Relaxed structures: Fm-3m Al(111) on P-6m2 WC(10-10)

6 cells of Al(111) on 5 of WC(10-10), with [10-1] along [0001]; the film is strained by +0.7% and −0.6% in the plane and +0.1% along its normal. The learned potential PET-MAD placed the film on the substrate, for up to three pairs of terminations. DFT then relaxed up to 6 Å on each side of the interface, with the rest of the substrate held and the rest of the film rigid, and the same atoms of each slab alone.

The interface (Al36C25W25), relaxed in r2SCAN+rVV10:
86
Lattice="2.8329 0 0 0 14.5245 0 0 0 38.4" pbc="T T F"
W 2.83 0 7.231
W 2.83 2.905 7.231
W 2.83 5.809 7.231
W 2.83 8.714 7.231
W 2.83 11.619 7.231
C 1.413 1.452 7.958
C 1.413 4.357 7.958
C 1.413 7.262 7.958
C 1.413 10.167 7.958
C 1.413 13.072 7.958
W 2.831 1.452 9.662
W 2.831 4.357 9.662
W 2.831 7.262 9.662
W 2.831 10.167 9.662
W 2.831 13.072 9.662
C 1.411 0 10.518
C 1.411 2.905 10.518
C 1.411 5.81 10.518
C 1.411 8.715 10.518
C 1.411 11.62 10.518
W 0 0 12.192
W 0 2.905 12.192
W 0 5.81 12.192
W 0 8.715 12.192
W 0 11.62 12.192
C 1.416 1.452 13.031
C 1.416 4.357 13.031
C 1.416 7.262 13.031
C 1.416 10.167 13.031
C 1.416 13.072 13.031
W 0 1.454 14.709
W 0 4.353 14.704
W 0 7.266 14.702
W 0 10.166 14.71
W 0 13.072 14.706
C 1.417 0.003 15.542
C 1.417 5.808 15.525
C 1.417 11.617 15.542
C 1.417 2.903 15.553
C 1.417 8.715 15.554
W 0 0.007 17.212
W 0 2.92 17.228
W 0 5.813 17.192
W 0 8.695 17.228
W 0 11.614 17.211
C 1.417 4.384 18.019
C 1.417 7.239 18.027
C 1.417 13.08 18.038
C 1.417 1.452 18.097
C 1.417 10.154 18.101
Al 0 13.058 19.55
Al 1.417 5.803 19.572
Al 0 10.52 19.631
Al 0.001 1.139 19.669
Al 1.417 3.276 19.688
Al 1.417 8.37 19.712
Al 0.002 4.476 21.82
Al 1.418 11.731 21.829
Al 1.418 1.989 22.011
Al 1.418 6.903 22.014
Al 0.002 9.3 22.011
Al 0.002 14.137 21.991
Al 1.418 0.389 24.26
Al 0.002 2.809 24.26
Al 1.418 5.23 24.26
Al 0.002 7.651 24.26
Al 1.418 10.072 24.26
Al 0.002 12.492 24.26
Al 0.002 1.196 26.56
Al 1.418 3.616 26.56
Al 0.002 6.037 26.56
Al 1.418 8.458 26.56
Al 0.002 10.879 26.56
Al 1.418 13.299 26.56
Al 1.421 1.994 28.855
Al 0.005 4.414 28.855
Al 1.421 6.835 28.855
Al 0.005 9.256 28.855
Al 1.421 11.677 28.855
Al 0.005 14.097 28.855
Al 1.419 0.377 31.174
Al 0.003 2.797 31.174
Al 1.419 5.218 31.174
Al 0.003 7.639 31.174
Al 1.419 10.06 31.174
Al 0.003 12.48 31.174

The strained slab of Fm-3m Al(111) alone (Al36), relaxed in r2SCAN+rVV10:
36
Lattice="2.8329 0 0 0 14.5245 0 0 0 25.6" pbc="T T F"
Al 0.004 1.203 7.022
Al 1.42 3.624 7.022
Al 0.004 6.045 7.022
Al 1.42 8.466 7.022
Al 0.004 10.886 7.022
Al 1.42 13.307 7.022
Al 1.42 1.995 9.364
Al 0.003 4.416 9.364
Al 1.42 6.837 9.364
Al 0.003 9.258 9.364
Al 1.42 11.678 9.364
Al 0.003 14.099 9.364
Al 1.42 0.366 11.649
Al 0.003 2.787 11.649
Al 1.42 5.208 11.649
Al 0.003 7.629 11.649
Al 1.42 10.05 11.649
Al 0.003 12.47 11.649
Al 0.003 1.173 13.949
Al 1.42 3.594 13.949
Al 0.003 6.015 13.949
Al 1.42 8.436 13.949
Al 0.003 10.857 13.949
Al 1.42 13.277 13.949
Al 1.423 1.971 16.245
Al 0.006 4.392 16.245
Al 1.423 6.813 16.245
Al 0.006 9.234 16.245
Al 1.423 11.654 16.245
Al 0.006 14.075 16.245
Al 1.421 0.354 18.563
Al 0.004 2.775 18.563
Al 1.421 5.196 18.563
Al 0.004 7.617 18.563
Al 1.421 10.037 18.563
Al 0.004 12.458 18.563
